Relaxed structures: PdBiS

One point defect at a time was put into PdBiS: Pd-on-S antisite; Pd vacancy. The perfect cell has 24 atoms. Its lattice was held, and the atoms relaxed.

A neutral Pd-on-S antisite in PdBiS (P213), 24-atom cell, relaxed in r2SCAN:
{"group": "R3", "cell": {"a": 8.976, "c": 21.986}, "sites": [["Bi", "3a", 0, 0, 0.0748], ["Bi", "3a", 0, 0, 0.5651], ["Bi", "9b", 0.0084, 0.2583, 0.8117], ["Bi", "9b", 0.0856, 0.4168, 0.9761], ["Pd", "3a", 0, 0, 0.1971], ["Pd", "3a", 0, 0, 0.3818], ["Pd", "3a", 0, 0, 0.8825], ["Pd", "9b", 0.009, 0.5224, 0.3702], ["Pd", "9b", 0.1434, 0.8068, 0.204], ["S", "3a", 0, 0, 0.6835], ["S", "9b", 0.0099, 0.7574, 0.9377], ["S", "9b", 0.0182, 0.7619, 0.4385]]}

A neutral Pd-on-S antisite in PdBiS (P213), 24-atom cell, relaxed in PBEsol:
{"group": "R3", "cell": {"a": 8.864, "c": 21.713}, "sites": [["Bi", "3a", 0, 0, 0.0768], ["Bi", "3a", 0, 0, 0.5643], ["Bi", "9b", 0.0024, 0.2492, 0.3088], ["Bi", "9b", 0.016, 0.2642, 0.8124], ["Pd", "3a", 0, 0, 0.203], ["Pd", "3a", 0, 0, 0.3836], ["Pd", "3a", 0, 0, 0.8843], ["Pd", "9b", 0.0121, 0.5292, 0.3691], ["Pd", "9b", 0.1347, 0.7976, 0.2024], ["S", "3a", 0, 0, 0.6848], ["S", "9b", 0.0078, 0.7581, 0.9377], ["S", "9b", 0.0196, 0.7632, 0.4373]]}

A neutral Pd vacancy in PdBiS (P213), 24-atom cell, relaxed in r2SCAN:
{"group": "R3", "cell": {"a": 8.976, "c": 21.986}, "sites": [["Bi", "3a", 0, 0, 0.0621], ["Bi", "3a", 0, 0, 0.5614], ["Bi", "9b", 0.002, 0.2381, 0.3156], ["Bi", "9b", 0.0874, 0.4124, 0.4781], ["Pd", "3a", 0, 0, 0.883], ["Pd", "9b", 0.012, 0.5219, 0.8724], ["Pd", "9b", 0.0123, 0.5172, 0.3705], ["S", "3a", 0, 0, 0.1829], ["S", "3a", 0, 0, 0.6812], ["S", "9b", 0.0101, 0.7455, 0.4379], ["S", "9b", 0.0175, 0.7599, 0.9396]]}

A neutral Pd vacancy in PdBiS (P213), 24-atom cell, relaxed in PBEsol:
{"group": "R3", "cell": {"a": 8.864, "c": 21.713}, "sites": [["Bi", "3a", 0, 0, 0.0603], ["Bi", "3a", 0, 0, 0.5601], ["Bi", "9b", 0.0083, 0.238, 0.3174], ["Bi", "9b", 0.0846, 0.4136, 0.4788], ["Pd", "3a", 0, 0, 0.8855], ["Pd", "9b", 0.0155, 0.5294, 0.8717], ["Pd", "9b", 0.0156, 0.523, 0.3698], ["S", "3a", 0, 0, 0.1834], ["S", "3a", 0, 0, 0.6817], ["S", "9b", 0.0084, 0.7468, 0.4369], ["S", "9b", 0.0172, 0.7597, 0.9395]]}
